Relaxed structures from a DFT study of N at the coincidence interface of Ru(0001) with β-Si3N4(0001)

They can include metastable forms and reference structures, such as a clean host or a free molecule. Learned potentials proposed many of the starting structures, and made any amorphous part.

A periodic cell (N97Ru150Si72), relaxed in r2SCAN with the first 67 atoms held:
319
Lattice="13.5215 0 0 -6.7608 11.71 0 0 0 24.551" pbc="T T T"
Ru 2.24 0.791 0.638
Ru 4.955 5.45 0.638
Ru -3.128 5.488 0.618
Ru -0.438 5.472 0.638
Ru 6.314 7.772 0.618
Ru -3.189 10.163 0.618
Ru 4.944 0.763 0.735
Ru -0.457 0.888 0.662
Ru -1.814 3.144 0.735
Ru 6.22 3.066 0.662
Ru 9.002 3.11 0.68
Ru 7.588 5.405 0.707
Ru -1.715 7.775 0.707
Ru 0.995 7.759 0.662
Ru 3.627 7.806 0.735
Ru -0.434 10.147 0.68
Ru -5.877 10.243 0.707
Ru 4.95 10.166 0.68
Ru 7.614 0.785 0.839
Ru 10.392 0.82 0.839
Ru 3.578 3.05 0.823
Ru 0.849 3.183 0.823
Ru 2.329 5.48 0.823
Ru -4.508 7.808 0.788
Ru 2.273 10.108 0.839
N 11.282 1.07 21.818
N 2.063 1.39 21.819
N 6.953 1.432 21.818
N 4.525 4.998 21.819
N 0.169 5.326 21.819
N 8.827 5.316 21.804
N -2.257 8.893 21.804
N 2.044 9.211 21.818
N 6.948 9.215 21.804
Si 9.543 3.704 21.879
Si -1.563 5.524 21.944
Si 5.563 6.399 21.944
Si 5.194 9.401 21.879
Si -1.219 10.318 21.879
Si -4.003 11.5 21.944
N 4.497 0.027 22.009
Si 5.221 1.648 21.953
Si -1.186 2.462 21.953
N -2.228 3.9 22.009
Si 2.723 7.603 21.953
N 4.488 7.787 22.009
N 9.013 0.001 23.216
Si 10.805 0.17 23.215
Si 7.971 1.469 23.215
N 8.974 2.833 23.203
N 2.252 3.904 23.213
Si 8.375 6.158 23.232
N -4.508 7.808 23.184
Si -2.761 8.08 23.232
Si 7.904 9.185 23.232
Si 1.502 10.075 23.215
N -0.181 10.261 23.203
N 4.724 10.329 23.203
Si 1.597 2.174 23.281
Si 4.079 4.202 23.281
Si 1.082 5.337 23.281
N -0.166 2.264 23.372
N 4.882 2.631 23.372
N -2.109 6.414 23.38
N 6.606 6.427 23.38
N 2.041 6.818 23.372
N -4.501 10.583 23.38
Ru 10.343 3.918 2.735
Ru 4.989 8.6 2.735
Ru -1.8 10.9 2.735
Ru 0.919 1.536 2.777
Ru 3.599 1.506 2.804
Ru 6.292 1.567 2.787
Ru 11.738 1.574 2.787
Ru -0.49 3.935 2.804
Ru 2.257 3.901 2.817
Ru 4.97 3.922 2.776
Ru 7.653 3.886 2.759
Ru -1.823 6.232 2.842
Ru 0.882 6.242 2.777
Ru 9.015 6.199 2.758
Ru 3.663 6.262 2.805
Ru 6.316 6.267 2.839
Ru -3.111 8.602 2.759
Ru -0.428 8.585 2.757
Ru 2.263 8.564 2.784
Ru 7.628 8.61 2.753
Ru -4.485 10.914 2.841
Ru 6.306 10.943 2.764
Ru 8.997 1.58 2.862
Ru 0.897 10.9 2.861
Ru 3.639 10.936 2.859
Ru -0.446 0.775 4.927
Ru 2.257 0.77 4.91
Ru 4.965 0.765 4.933
Ru 7.653 0.773 4.933
Ru 10.376 0.787 4.929
Ru 0.897 3.105 4.918
Ru 3.623 3.107 4.924
Ru 6.311 3.111 4.919
Ru 9.018 3.135 4.925
Ru 11.715 3.112 4.929
Ru 7.669 5.449 4.9
Ru 10.362 5.448 4.922
Ru -0.446 5.46 4.904
Ru 2.264 5.47 4.92
Ru 4.966 5.455 4.907
Ru -4.502 7.798 4.899
Ru -1.795 7.807 4.903
Ru 0.912 7.8 4.918
Ru 3.618 7.81 4.93
Ru 6.31 7.813 4.922
Ru -3.137 10.137 4.909
Ru -0.465 10.137 4.926
Ru 2.27 10.13 4.925
Ru 4.979 10.129 4.922
Ru 7.656 10.141 4.912
Ru 2.264 3.892 7.04
Ru 7.675 3.884 7.046
Ru 10.384 3.864 7.048
Ru 9.021 6.255 7.041
Ru -3.166 8.577 7.043
Ru -0.435 8.587 7.035
Ru 7.68 8.571 7.035
Ru 11.749 1.54 7.09
Ru 0.913 1.554 7.091
Ru 3.62 1.571 7.099
Ru 6.322 1.572 7.086
Ru 9.034 1.553 7.089
Ru -0.427 3.864 7.071
Ru 4.962 3.889 7.09
Ru -1.784 6.237 7.071
Ru 0.931 6.237 7.065
Ru 3.601 6.228 7.086
Ru 6.319 6.236 7.069
Ru 2.251 8.572 7.081
Ru 4.958 8.581 7.073
Ru -4.501 10.917 7.079
Ru -1.788 10.938 7.06
Ru 0.914 10.929 7.075
Ru 3.621 10.918 7.085
Ru 6.318 10.913 7.069
Ru -0.368 5.412 9.107
Ru 7.716 5.428 9.105
Ru 10.344 5.424 9.105
Ru -1.804 7.875 9.116
Ru -3.133 10.107 9.133
Ru -0.415 0.732 9.247
Ru 2.26 0.779 9.168
Ru 4.978 0.831 9.217
Ru 7.681 0.786 9.208
Ru 10.395 0.759 9.218
Ru -1.729 3.072 9.21
Ru 6.337 3.142 9.246
Ru 9.016 3.109 9.207
Ru 4.955 5.441 9.162
Ru -4.479 7.781 9.226
Ru 0.883 7.785 9.222
Ru 3.56 7.764 9.203
Ru 6.344 7.793 9.151
Ru -0.44 10.146 9.18
Ru 2.261 10.135 9.196
Ru 4.961 10.142 9.212
Ru 7.647 10.08 9.159
Ru 0.907 3.074 9.264
Ru 3.64 3.13 9.265
Ru 2.242 5.469 9.258
Ru -1.797 6.268 10.997
Ru 6.393 6.247 11.114
Ru -4.475 10.832 11.118
Ru 10.488 3.862 11.211
Ru 4.927 8.451 11.211
Ru -0.465 8.623 11.243
Ru 0.936 10.947 11.233
Ru -1.836 10.995 11.231
Ru 11.738 1.424 11.294
Ru 0.987 1.486 11.346
Ru 9.066 1.508 11.26
Ru 3.59 1.633 11.348
Ru 6.448 1.618 11.287
Ru 2.253 3.893 11.263
Ru 7.688 3.987 11.342
Ru 0.828 6.214 11.342
Ru 2.143 8.641 11.27
Ru 7.594 8.59 11.309
Ru 6.41 10.841 11.335
Ru 3.558 10.923 11.268
Ru -0.352 3.905 11.395
Ru 4.976 3.978 11.366
Ru 3.55 6.156 11.375
Ru 9.073 6.157 11.385
Ru -3.042 8.524 11.555
N -2.969 6.745 12.504
N 2.047 1.406 13.223
N 4.484 5.056 13.216
N 8.491 5.216 13.241
N 0.024 5.383 13.224
N 6.981 9.393 13.216
N 11.285 1.283 13.328
N 6.798 1.436 13.336
Si 5.098 1.637 13.329
Si -1.256 2.697 13.333
Si 9.319 3.717 13.31
N 11.066 4.067 13.343
Si 5.607 6.41 13.277
Si 2.84 7.577 13.324
N 2.127 9.143 13.316
Si 5.266 9.565 13.297
Si -4.073 11.481 13.285
Si -1.725 5.694 13.372
N 4.611 7.907 13.351
N -2.181 8.919 13.392
Si -1.17 10.273 13.363
N -2.283 11.663 13.353
N 9.004 0.027 14.547
N 2.199 3.947 14.485
Si 10.753 0.296 14.623
Si 7.899 1.407 14.637
Si 1.526 2.328 14.61
Si 3.942 4.161 14.618
Si 1.134 5.346 14.604
Si 8.223 6.206 14.645
N 8.97 7.812 14.606
Si 7.968 9.263 14.638
Si 1.587 10.097 14.63
N 4.635 2.544 14.734
N -0.215 2.571 14.726
N 8.932 2.831 14.724
N 2.231 6.728 14.716
Si -2.796 8.011 14.716
N -0.162 10.302 14.744
N 4.728 10.4 14.7
N -4.536 10.669 14.744
N 6.511 6.417 14.752
N -2.028 6.457 14.87
N 4.493 0.034 16.113
N 11.255 1.08 16.118
N 1.993 1.459 16.086
N 6.951 1.451 16.12
Si 5.199 1.655 16.142
Si 9.483 3.729 16.124
N 11.247 3.923 16.129
N 4.47 4.974 16.101
N 8.751 5.339 16.091
N 0.216 5.354 16.118
Si 5.502 6.412 16.149
Si 2.716 7.636 16.14
N 4.47 7.845 16.108
N 2.019 9.252 16.114
N 6.96 9.271 16.091
Si 5.202 9.463 16.112
Si -1.223 10.308 16.146
Si -4.029 11.556 16.14
Si -1.226 2.501 16.151
Si -1.535 5.532 16.21
N -2.276 8.889 16.154
N 9 0.019 17.529
Si 10.757 0.213 17.539
Si 7.952 1.444 17.54
Si 1.522 2.304 17.538
N 2.242 3.916 17.524
Si 3.995 4.111 17.542
Si 1.206 5.343 17.545
Si 8.277 6.206 17.53
N 8.998 7.821 17.532
Si 7.957 9.253 17.526
Si 1.528 10.111 17.543
N -0.234 2.477 17.585
N 4.728 2.505 17.586
N 8.985 2.88 17.559
N -2.028 6.4 17.631
N 6.512 6.379 17.576
N 2.225 6.785 17.581
Si -2.765 8.013 17.568
N -0.232 10.286 17.573
N 4.728 10.311 17.555
N -4.54 10.699 17.575
N 4.494 0.015 19.031
N 11.278 1.046 18.984
N 2.007 1.434 18.979
N 6.971 1.463 18.984
Si 5.211 1.632 19.027
Si -1.217 2.485 19.032
Si 9.504 3.725 18.992
N -2.259 3.913 19.042
N 4.509 4.952 18.987
N 8.762 5.334 18.966
N 0.218 5.355 18.992
Si -1.542 5.527 19.05
Si 5.537 6.391 19.025
Si 2.739 7.627 19.026
N 4.497 7.816 19.029
N -2.251 8.859 18.996
N 2.005 9.237 18.98
N 6.973 9.266 18.968
Si 5.21 9.434 18.987
Si -1.223 10.299 19.004
Si -4.023 11.534 19.021
N 9.009 0.006 20.44
Si 10.772 0.186 20.409
Si 7.971 1.443 20.407
Si 1.536 2.291 20.419
N 9.013 2.872 20.421
N 2.251 3.908 20.445
Si 4.008 4.099 20.42
Si 1.209 5.336 20.42
Si 8.29 6.199 20.399
N 9.007 7.811 20.422
Si -2.761 7.996 20.41
Si 7.97 9.24 20.395
Si 1.525 10.1 20.411
N -0.233 10.29 20.426
N 4.728 10.279 20.422
N -0.219 2.466 20.472
N 4.732 2.492 20.474
N -2.036 6.388 20.484
N 6.535 6.379 20.466
N 2.237 6.769 20.469
N -4.519 10.672 20.465

A periodic cell (N97Ru150Si72), relaxed in r2SCAN with the first 67 atoms held:
319
Lattice="13.5215 0 0 -6.7608 11.71 0 0 0 24.551" pbc="T T T"
Ru 2.24 0.791 0.638
Ru 4.955 5.45 0.638
Ru -3.128 5.488 0.618
Ru -0.438 5.472 0.638
Ru 6.314 7.772 0.618
Ru -3.189 10.163 0.618
Ru 4.944 0.763 0.735
Ru -0.457 0.888 0.662
Ru -1.814 3.144 0.735
Ru 6.22 3.066 0.662
Ru 9.002 3.11 0.68
Ru 7.588 5.405 0.707
Ru -1.715 7.775 0.707
Ru 0.995 7.759 0.662
Ru 3.627 7.806 0.735
Ru -0.434 10.147 0.68
Ru -5.877 10.243 0.707
Ru 4.95 10.166 0.68
Ru 7.614 0.785 0.839
Ru 10.392 0.82 0.839
Ru 3.578 3.05 0.823
Ru 0.849 3.183 0.823
Ru 2.329 5.48 0.823
Ru -4.508 7.808 0.788
Ru 2.273 10.108 0.839
N 11.282 1.07 21.818
N 2.063 1.39 21.819
N 6.953 1.432 21.818
N 4.525 4.998 21.819
N 0.169 5.326 21.819
N 8.827 5.316 21.804
N -2.257 8.893 21.804
N 2.044 9.211 21.818
N 6.948 9.215 21.804
Si 9.543 3.704 21.879
Si -1.563 5.524 21.944
Si 5.563 6.399 21.944
Si 5.194 9.401 21.879
Si -1.219 10.318 21.879
Si -4.003 11.5 21.944
N 4.497 0.027 22.009
Si 5.221 1.648 21.953
Si -1.186 2.462 21.953
N -2.228 3.9 22.009
Si 2.723 7.603 21.953
N 4.488 7.787 22.009
N 9.013 0.001 23.216
Si 10.805 0.17 23.215
Si 7.971 1.469 23.215
N 8.974 2.833 23.203
N 2.252 3.904 23.213
Si 8.375 6.158 23.232
N -4.508 7.808 23.184
Si -2.761 8.08 23.232
Si 7.904 9.185 23.232
Si 1.502 10.075 23.215
N -0.181 10.261 23.203
N 4.724 10.329 23.203
Si 1.597 2.174 23.281
Si 4.079 4.202 23.281
Si 1.082 5.337 23.281
N -0.166 2.264 23.372
N 4.882 2.631 23.372
N -2.109 6.414 23.38
N 6.606 6.427 23.38
N 2.041 6.818 23.372
N -4.501 10.583 23.38
Ru 10.341 3.92 2.734
Ru 4.984 8.604 2.733
Ru -1.801 10.902 2.734
Ru 0.915 1.543 2.776
Ru 3.598 1.51 2.803
Ru 6.29 1.571 2.787
Ru 11.737 1.579 2.787
Ru -0.492 3.939 2.803
Ru 2.254 3.905 2.817
Ru 4.969 3.925 2.777
Ru 7.651 3.89 2.758
Ru -1.824 6.237 2.834
Ru 0.88 6.247 2.777
Ru 9.013 6.202 2.757
Ru 3.658 6.266 2.804
Ru 6.314 6.27 2.833
Ru -3.114 8.609 2.758
Ru -0.429 8.589 2.758
Ru 2.259 8.567 2.785
Ru 7.625 8.614 2.757
Ru -4.487 10.918 2.833
Ru 6.301 10.948 2.758
Ru 8.995 1.584 2.862
Ru 0.895 10.903 2.861
Ru 3.635 10.94 2.861
Ru -0.452 0.783 4.92
Ru 2.25 0.781 4.902
Ru 4.962 0.773 4.929
Ru 7.647 0.78 4.93
Ru 10.371 0.796 4.928
Ru 0.889 3.119 4.918
Ru 3.617 3.117 4.92
Ru 6.31 3.122 4.922
Ru 9.014 3.145 4.923
Ru 11.708 3.124 4.929
Ru 10.362 5.445 4.911
Ru -0.45 5.469 4.901
Ru 2.255 5.479 4.92
Ru 4.961 5.463 4.904
Ru 7.662 5.452 4.903
Ru -4.507 7.807 4.896
Ru -1.792 7.816 4.9
Ru 0.903 7.807 4.921
Ru 3.61 7.817 4.929
Ru 6.294 7.819 4.913
Ru -0.469 10.141 4.924
Ru 2.263 10.137 4.929
Ru 4.975 10.137 4.923
Ru -3.138 10.156 4.911
Ru 7.648 10.157 4.901
Ru 2.256 3.907 7.038
Ru 9.025 6.221 6.998
Ru -3.134 8.607 6.997
Ru 7.64 8.6 6.997
Ru 0.902 1.572 7.083
Ru 3.611 1.584 7.085
Ru 6.314 1.582 7.081
Ru 9.022 1.563 7.081
Ru 11.738 1.555 7.082
Ru -0.433 3.892 7.086
Ru 4.954 3.9 7.081
Ru 7.669 3.906 7.061
Ru 10.379 3.888 7.069
Ru -1.789 6.248 7.063
Ru 0.912 6.245 7.081
Ru 3.59 6.24 7.084
Ru 6.309 6.238 7.065
Ru -0.45 8.592 7.059
Ru 2.241 8.582 7.079
Ru 4.941 8.591 7.068
Ru -4.511 10.942 7.064
Ru -1.792 10.95 7.066
Ru 0.903 10.936 7.078
Ru 3.606 10.931 7.08
Ru 6.31 10.929 7.06
Ru -4.507 7.809 8.976
Ru 2.249 0.81 9.149
Ru 4.939 5.448 9.149
Ru -0.422 5.459 9.15
Ru 7.73 5.454 9.147
Ru 10.356 5.455 9.134
Ru 6.308 7.825 9.132
Ru -1.822 7.871 9.144
Ru -3.136 10.147 9.134
Ru 7.621 10.1 9.145
Ru -0.428 0.757 9.232
Ru 4.961 0.845 9.201
Ru 7.666 0.792 9.203
Ru 10.377 0.777 9.203
Ru -1.748 3.093 9.201
Ru 9.017 3.116 9.202
Ru 6.322 3.154 9.232
Ru 0.873 7.805 9.23
Ru 3.552 7.777 9.2
Ru 2.247 10.147 9.201
Ru -0.445 10.153 9.198
Ru 4.952 10.155 9.2
Ru 0.901 3.096 9.258
Ru 3.635 3.136 9.258
Ru 2.23 5.484 9.258
N -4.502 7.811 10.88
Ru -1.832 6.271 11.108
Ru 6.35 6.267 11.108
Ru -4.507 10.893 11.108
Ru 10.49 3.882 11.239
Ru 4.878 8.498 11.239
Ru -1.833 11.048 11.239
Ru 0.94 10.976 11.245
Ru 11.714 1.434 11.281
Ru 9.039 1.507 11.251
Ru 6.431 1.622 11.279
Ru 2.257 3.905 11.251
Ru 7.653 3.953 11.285
Ru -0.482 8.561 11.277
Ru 2.147 8.663 11.279
Ru 3.551 10.943 11.25
Ru 6.359 10.915 11.281
Ru 0.966 1.504 11.352
Ru 3.559 1.644 11.374
Ru -0.352 3.913 11.377
Ru 4.979 3.988 11.35
Ru 0.823 6.226 11.352
Ru 3.562 6.162 11.374
Ru 9.041 6.048 11.531
Ru -2.988 8.712 11.531
Ru 7.478 8.667 11.532
N 2.093 1.387 13.223
N 4.516 5.026 13.223
N 0.152 5.304 13.223
N 11.334 1.204 13.327
N 6.816 1.414 13.326
Si 5.106 1.575 13.329
Si -1.191 2.603 13.329
Si 9.409 3.685 13.339
N 8.694 5.238 13.34
Si -1.585 5.595 13.29
Si 5.635 6.384 13.289
Si 2.847 7.541 13.329
N -2.13 8.82 13.346
N 2.135 9.103 13.327
N 6.949 9.371 13.341
Si 5.246 9.529 13.338
Si -1.137 10.211 13.341
Si -4.049 11.448 13.29
N 11.164 3.969 13.374
N 4.613 7.867 13.374
N -2.255 11.593 13.375
N 9.014 0.002 14.548
N 2.253 3.905 14.522
Si 10.762 0.264 14.633
Si 7.914 1.385 14.634
Si 1.574 2.295 14.623
Si 3.988 4.122 14.623
Si 1.198 5.299 14.623
N 9.012 7.808 14.616
Si 1.606 10.067 14.633
N -0.168 2.52 14.732
N 4.664 2.501 14.732
N 8.956 2.804 14.735
Si 8.28 6.204 14.7
N 2.264 6.695 14.731
Si -2.756 7.976 14.702
Si 7.991 9.245 14.7
N -0.144 10.259 14.735
N 4.71 10.363 14.734
N -2.046 6.395 14.76
N 6.557 6.383 14.76
N -4.514 10.649 14.759
N 4.517 0.006 16.123
N 11.272 1.06 16.12
N 2.026 1.433 16.103
N 6.969 1.428 16.12
Si 5.219 1.628 16.147
Si -1.202 2.475 16.147
Si 9.503 3.704 16.137
N 11.266 3.894 16.123
N 4.507 4.945 16.103
N 0.226 5.338 16.103
N 8.782 5.322 16.132
Si 2.742 7.613 16.147
N 4.498 7.816 16.122
N -2.24 8.851 16.134
N 2.04 9.228 16.12
N 6.977 9.252 16.132
Si 5.215 9.438 16.137
Si -1.198 10.284 16.138
Si -1.534 5.508 16.155
Si 5.534 6.384 16.155
Si -4.002 11.534 16.155
N 9.014 0.002 17.531
Si 10.77 0.198 17.544
Si 7.965 1.425 17.544
Si 1.54 2.289 17.543
N 2.253 3.905 17.525
Si 4.009 4.095 17.542
Si 1.21 5.331 17.542
N -4.508 7.808 17.541
Si 1.545 10.092 17.544
N -0.218 2.46 17.586
N 4.74 2.487 17.586
N 8.998 2.862 17.569
Si 8.294 6.191 17.556
N -2.016 6.381 17.589
N 6.531 6.364 17.589
N 2.237 6.768 17.586
Si -2.748 7.993 17.558
Si 7.974 9.24 17.556
N -0.216 10.267 17.569
N 4.738 10.296 17.569
N -4.518 10.68 17.589
N 4.505 0.005 19.035
N 11.286 1.038 18.985
N 2.018 1.425 18.986
N 6.979 1.452 18.985
Si 5.22 1.623 19.029
Si -1.208 2.476 19.03
Si 9.513 3.713 19
N -2.251 3.904 19.035
N 4.518 4.942 18.986
N 0.222 5.348 18.986
N 8.775 5.323 18.985
Si -1.537 5.518 19.03
Si 5.544 6.381 19.029
Si 2.746 7.616 19.03
N 4.504 7.806 19.035
N -2.237 8.845 18.985
N 2.014 9.225 18.985
N 6.98 9.257 18.984
Si 5.217 9.423 18.999
Si -1.212 10.288 19
Si -4.01 11.526 19.029
N 9.013 0.001 20.44
Si 10.775 0.183 20.41
Si 7.975 1.436 20.41
Si 1.539 2.288 20.42
N 9.018 2.864 20.425
N 2.252 3.905 20.444
Si 4.01 4.095 20.42
Si 1.209 5.332 20.42
Si 8.295 6.197 20.406
N -4.508 7.808 20.425
Si -2.754 7.991 20.406
Si 7.977 9.236 20.406
Si 1.529 10.095 20.41
N -0.229 10.284 20.425
N 4.729 10.276 20.425
N -0.216 2.463 20.472
N 4.735 2.488 20.472
N -2.031 6.381 20.471
N 6.539 6.376 20.47
N 2.239 6.763 20.472
N -4.512 10.667 20.47

A periodic cell (N97Ru150Si72), relaxed in r2SCAN with the first 67 atoms held:
319
Lattice="13.5215 0 0 -6.7608 11.71 0 0 0 24.551" pbc="T T T"
Ru 2.24 0.791 0.638
Ru 4.955 5.45 0.638
Ru -3.128 5.488 0.618
Ru -0.438 5.472 0.638
Ru 6.314 7.772 0.618
Ru -3.189 10.163 0.618
Ru 4.944 0.763 0.735
Ru -0.457 0.888 0.662
Ru -1.814 3.144 0.735
Ru 6.22 3.066 0.662
Ru 9.002 3.11 0.68
Ru 7.588 5.405 0.707
Ru -1.715 7.775 0.707
Ru 0.995 7.759 0.662
Ru 3.627 7.806 0.735
Ru -0.434 10.147 0.68
Ru -5.877 10.243 0.707
Ru 4.95 10.166 0.68
Ru 7.614 0.785 0.839
Ru 10.392 0.82 0.839
Ru 3.578 3.05 0.823
Ru 0.849 3.183 0.823
Ru 2.329 5.48 0.823
Ru -4.508 7.808 0.788
Ru 2.273 10.108 0.839
N 11.282 1.07 21.818
N 2.063 1.39 21.819
N 6.953 1.432 21.818
N 4.525 4.998 21.819
N 0.169 5.326 21.819
N 8.827 5.316 21.804
N -2.257 8.893 21.804
N 2.044 9.211 21.818
N 6.948 9.215 21.804
Si 9.543 3.704 21.879
Si -1.563 5.524 21.944
Si 5.563 6.399 21.944
Si 5.194 9.401 21.879
Si -1.219 10.318 21.879
Si -4.003 11.5 21.944
N 4.497 0.027 22.009
Si 5.221 1.648 21.953
Si -1.186 2.462 21.953
N -2.228 3.9 22.009
Si 2.723 7.603 21.953
N 4.488 7.787 22.009
N 9.013 0.001 23.216
Si 10.805 0.17 23.215
Si 7.971 1.469 23.215
N 8.974 2.833 23.203
N 2.252 3.904 23.213
Si 8.375 6.158 23.232
N -4.508 7.808 23.184
Si -2.761 8.08 23.232
Si 7.904 9.185 23.232
Si 1.502 10.075 23.215
N -0.181 10.261 23.203
N 4.724 10.329 23.203
Si 1.597 2.174 23.281
Si 4.079 4.202 23.281
Si 1.082 5.337 23.281
N -0.166 2.264 23.372
N 4.882 2.631 23.372
N -2.109 6.414 23.38
N 6.606 6.427 23.38
N 2.041 6.818 23.372
N -4.501 10.583 23.38
Ru 10.348 3.916 2.735
Ru 4.994 8.597 2.734
Ru -1.795 10.896 2.736
Ru 0.923 1.535 2.777
Ru 3.602 1.501 2.8
Ru 6.299 1.566 2.784
Ru 11.743 1.572 2.786
Ru -0.485 3.933 2.807
Ru 2.261 3.902 2.822
Ru 4.978 3.923 2.78
Ru 7.659 3.887 2.761
Ru -1.816 6.228 2.844
Ru 0.889 6.238 2.778
Ru 9.022 6.197 2.757
Ru 3.667 6.259 2.805
Ru 6.323 6.264 2.841
Ru -3.106 8.598 2.754
Ru -0.422 8.58 2.759
Ru 2.268 8.56 2.785
Ru 7.632 8.605 2.755
Ru -4.479 10.909 2.834
Ru 6.308 10.941 2.761
Ru 9.005 1.579 2.861
Ru 0.906 10.895 2.857
Ru 3.644 10.933 2.859
Ru -0.439 0.767 4.92
Ru 2.267 0.758 4.907
Ru 4.979 0.752 4.923
Ru 7.67 0.763 4.923
Ru 10.387 0.782 4.928
Ru 0.905 3.107 4.918
Ru 3.635 3.102 4.908
Ru 6.332 3.115 4.917
Ru 9.034 3.135 4.919
Ru 11.725 3.11 4.933
Ru 7.683 5.447 4.907
Ru 10.373 5.44 4.922
Ru -0.435 5.456 4.908
Ru 2.271 5.466 4.93
Ru 4.983 5.454 4.911
Ru -4.491 7.793 4.902
Ru -1.782 7.799 4.9
Ru 0.923 7.789 4.923
Ru 3.629 7.803 4.931
Ru 6.323 7.805 4.922
Ru -3.126 10.129 4.901
Ru -0.45 10.123 4.914
Ru 2.281 10.12 4.923
Ru 4.99 10.121 4.92
Ru 7.667 10.132 4.898
Ru 6.368 1.571 7.043
Ru 2.278 3.881 7.04
Ru -3.139 8.559 7.037
Ru -0.42 8.565 7.049
Ru 7.699 8.557 7.049
Ru 9.055 1.544 7.083
Ru 11.766 1.532 7.087
Ru 0.917 1.557 7.059
Ru 3.636 1.55 7.061
Ru -0.405 3.867 7.094
Ru 4.993 3.885 7.077
Ru 7.702 3.882 7.07
Ru 10.406 3.869 7.072
Ru -1.77 6.23 7.082
Ru 0.939 6.213 7.092
Ru 3.616 6.216 7.076
Ru 6.345 6.221 7.085
Ru 9.048 6.245 7.051
Ru 2.269 8.553 7.088
Ru 4.975 8.566 7.07
Ru -4.487 10.896 7.065
Ru -1.762 10.914 7.054
Ru 0.938 10.916 7.065
Ru 3.64 10.905 7.082
Ru 6.333 10.903 7.059
Ru 2.243 0.75 9.121
Ru 5.059 0.789 9.121
Ru -1.793 7.837 9.149
Ru -3.114 10.102 9.121
Ru -0.402 0.72 9.231
Ru 10.42 0.744 9.209
Ru 7.715 0.763 9.206
Ru -1.705 3.056 9.217
Ru 3.664 3.12 9.192
Ru 6.368 3.124 9.244
Ru 9.058 3.088 9.211
Ru -3.138 5.443 9.151
Ru -0.387 5.417 9.164
Ru 4.982 5.427 9.174
Ru 7.751 5.437 9.154
Ru 3.578 7.742 9.2
Ru -4.47 7.784 9.236
Ru 0.905 7.756 9.235
Ru 6.356 7.788 9.16
Ru -0.394 10.115 9.175
Ru 2.287 10.116 9.192
Ru 4.985 10.124 9.208
Ru 7.663 10.075 9.152
Ru 0.943 3.065 9.281
Ru 2.264 5.421 9.287
Ru 3.676 1.394 11.101
Ru -1.804 6.26 11.103
Ru 6.399 6.258 11.143
Ru -4.471 10.861 11.098
Ru 10.536 3.895 11.226
Ru 4.924 8.443 11.216
Ru 0.981 10.921 11.229
Ru -1.761 10.975 11.18
Ru 11.764 1.404 11.291
Ru 9.105 1.47 11.262
Ru 6.483 1.582 11.282
Ru 2.331 3.799 11.328
Ru 7.719 3.97 11.321
Ru 9.073 6.177 11.311
Ru -0.496 8.532 11.272
Ru -3.067 8.612 11.308
Ru 2.163 8.61 11.263
Ru 7.629 8.57 11.325
Ru 6.421 10.827 11.334
Ru 3.601 10.899 11.264
Ru 0.986 1.463 11.366
Ru -0.288 3.869 11.416
Ru 5.123 3.997 11.394
Ru 3.574 6.149 11.396
Ru 0.873 6.174 11.36
N 3.88 2.819 12.357
N 0.122 5.301 13.223
N 8.654 5.341 13.236
N 6.973 9.417 13.219
N 4.368 0.047 13.28
N 1.732 1.309 13.327
N 11.256 1.257 13.318
N 6.683 1.534 13.339
Si 9.34 3.771 13.313
N 4.498 5.135 13.274
Si -1.612 5.623 13.291
Si 5.617 6.468 13.308
Si 2.839 7.588 13.331
N -2.225 8.861 13.267
N 2.092 9.146 13.304
Si 5.256 9.609 13.297
Si -1.283 10.285 13.331
Si -4.197 11.52 13.296
Si 4.981 1.731 13.405
Si -1.267 2.655 13.351
N 11.097 4.016 13.363
N 4.607 7.953 13.36
N 8.936 0.056 14.518
Si 10.7 0.306 14.626
Si 7.833 1.454 14.618
N 2.193 3.921 14.566
Si 1.161 5.324 14.628
N 8.976 7.843 14.592
Si 7.958 9.276 14.644
Si 1.528 10.112 14.601
Si 1.446 2.316 14.666
N 8.882 2.874 14.706
Si 3.926 4.181 14.652
Si 8.249 6.248 14.653
N -2.075 6.438 14.746
N 2.232 6.73 14.719
Si -2.796 8.023 14.656
N -0.235 10.317 14.693
N 4.698 10.421 14.708
N -0.273 2.608 14.77
N 4.61 2.568 14.845
N 6.533 6.447 14.77
N -4.526 10.656 14.76
N 4.474 0.041 16.121
N 11.205 1.099 16.122
N 1.958 1.451 16.122
N 6.929 1.462 16.13
Si 9.446 3.748 16.123
N 11.202 3.944 16.133
N 4.462 4.999 16.129
N 0.186 5.382 16.105
N 8.74 5.363 16.098
Si -1.576 5.55 16.15
Si 2.7 7.652 16.135
N 4.458 7.862 16.109
N -2.275 8.877 16.112
N 1.979 9.267 16.09
N 6.945 9.284 16.093
Si 5.186 9.479 16.113
Si -1.248 10.315 16.131
Si 5.182 1.66 16.197
Si -1.277 2.524 16.173
Si 5.499 6.429 16.16
Si -4.048 11.562 16.151
N 8.981 0.023 17.529
Si 10.736 0.221 17.544
Si 7.938 1.449 17.541
N 2.219 3.93 17.538
Si 1.179 5.359 17.538
Si 8.265 6.221 17.537
N 8.984 7.835 17.525
Si -2.779 8.021 17.542
Si 7.943 9.263 17.528
Si 1.508 10.117 17.532
Si 1.499 2.313 17.557
N -0.262 2.491 17.595
N 4.709 2.515 17.629
N 8.96 2.891 17.557
Si 3.977 4.125 17.559
N -2.046 6.41 17.591
N 6.503 6.395 17.589
N 2.206 6.799 17.575
N -0.252 10.292 17.556
N 4.714 10.322 17.559
N -4.546 10.699 17.584
N 4.485 0.02 19.039
N 11.261 1.053 18.989
N 1.992 1.437 18.989
N 6.962 1.463 18.991
Si 5.202 1.637 19.049
Si -1.234 2.494 19.041
Si 9.49 3.733 18.99
N 11.247 3.923 19.039
N 4.497 4.963 19.001
N 8.754 5.343 18.967
N 0.201 5.369 18.988
Si -1.559 5.537 19.026
Si 5.527 6.399 19.033
Si 2.726 7.634 19.021
N 4.485 7.824 19.03
N -2.259 8.861 18.979
N 1.993 9.243 18.971
N 6.962 9.272 18.97
Si 5.2 9.44 18.988
Si -1.233 10.303 18.997
Si -4.033 11.539 19.026
N 9.005 0.007 20.442
Si 10.766 0.187 20.411
Si 7.969 1.444 20.407
Si 1.528 2.295 20.426
N 9.007 2.875 20.42
N 2.241 3.912 20.448
Si 3.998 4.103 20.426
Si 1.199 5.342 20.415
Si 8.287 6.203 20.402
N 9.003 7.815 20.42
Si -2.764 8 20.402
Si 7.965 9.243 20.394
Si 1.52 10.1 20.408
N -0.239 10.289 20.42
N 4.723 10.282 20.425
N -0.227 2.472 20.474
N 4.724 2.496 20.489
N -2.041 6.391 20.475
N 6.532 6.385 20.47
N 2.229 6.774 20.466
N -4.523 10.674 20.468
